Relaxed surfaces of MnO (P63mc)

Miller indices refer to the conventional cell with roughly a = 3.4 Å, c = 5.4 Å. A slab's termination, or an adsorbate's site, needn't be the most stable one. Unless it was free, the lattice is the bulk crystal's, which may come from another functional.

A (10-10) slab (12 Mn and 12 O atoms), relaxed in r2SCAN:
24
Lattice="3.3747 0 0 0 5.4342 0 0 0 29.2958" pbc="T T F"
O 0 2.042 7.202
Mn 0 0.203 7.57
Mn 1.687 2.694 7.961
O 1.687 4.723 8.133
O 1.687 2.017 9.953
Mn 1.687 0.012 10.072
Mn 0 2.704 10.832
O 0 4.736 10.945
O 0 2.016 12.749
Mn 0 5.429 12.86
Mn 1.687 2.711 13.636
O 1.687 4.736 13.749
O 1.687 2.018 15.547
Mn 1.687 5.428 15.66
Mn 0 2.712 16.436
O 0 4.734 16.547
O 0 2.019 18.35
Mn 0 5.421 18.463
Mn 1.687 2.729 19.223
O 1.687 4.734 19.343
O 1.687 2.006 21.163
Mn 1.687 5.412 21.335
Mn 0 2.92 21.726
O 0 4.759 22.094

A (11-20) slab (16 Mn and 16 O atoms), relaxed in r2SCAN:
32
Lattice="5.4342 0 0 0 5.6007 0 0 0 26.0916" pbc="T T F"
O 4.796 2.014 7.165
O 2.079 3.586 7.165
Mn 2.915 1.837 7.429
Mn 0.198 3.764 7.429
Mn 5.377 0.984 8.72
Mn 2.66 4.616 8.72
O 1.967 0.909 8.894
O 4.685 4.692 8.894
O 4.737 1.883 10.473
O 2.02 3.717 10.473
Mn 2.713 1.81 10.582
Mn 5.43 3.791 10.582
O 2.007 0.894 12.233
Mn 5.417 1.014 12.16
Mn 2.7 4.587 12.16
O 4.724 4.707 12.233
Mn 2.7 1.787 13.932
O 4.724 1.906 13.859
O 2.007 3.695 13.859
Mn 5.417 3.814 13.932
Mn 5.43 0.99 15.51
Mn 2.713 4.61 15.51
O 2.02 0.917 15.619
O 4.737 4.684 15.619
O 4.685 1.892 17.198
O 1.967 3.709 17.198
Mn 2.66 1.816 17.372
Mn 5.377 3.785 17.372
Mn 0.198 0.963 18.663
Mn 2.915 4.637 18.663
O 2.079 0.786 18.927
O 4.796 4.815 18.927

A (21-30) slab (20 Mn and 20 O atoms), relaxed in r2SCAN:
40
Lattice="5.4342 0 0 0 8.7706 0 0 0 24.4622" pbc="T T F"
O 4.626 7.451 7.171
Mn 2.796 6.995 7.415
O 1.545 5.641 7.871
Mn 5.103 5.88 8.068
Mn 2.907 1.549 8.444
O 4.804 1.755 8.368
O 2.055 8.546 8.538
Mn 0.034 8.711 8.513
Mn 2.728 4.834 9.266
O 2.131 2.929 9.65
O 4.726 4.741 9.571
Mn 0.111 2.901 9.8
Mn 2.771 7.732 10.303
O 4.802 7.859 10.344
O 2.063 5.938 10.883
Mn 0.048 6.054 10.976
Mn 2.807 2.15 11.418
O 4.826 2.188 11.579
O 2.118 0.254 11.731
Mn 0.082 0.292 11.82
Mn 2.799 5.243 12.642
O 4.835 5.281 12.731
O 2.109 3.348 12.883
Mn 0.09 3.385 13.044
Mn 2.765 8.252 13.486
O 4.78 8.368 13.579
O 2.085 6.447 14.118
Mn 0.054 6.574 14.159
Mn 2.828 2.635 14.662
O 4.848 2.607 14.812
O 2.009 0.794 14.892
Mn 0.011 0.702 15.197
Mn 2.751 5.595 15.949
O 4.772 5.76 15.924
Mn 0.19 3.987 16.018
O 2.087 3.781 16.094
Mn 2.386 8.426 16.395
O 4.262 8.665 16.592
Mn 0.079 7.311 17.047
O 1.908 6.855 17.291
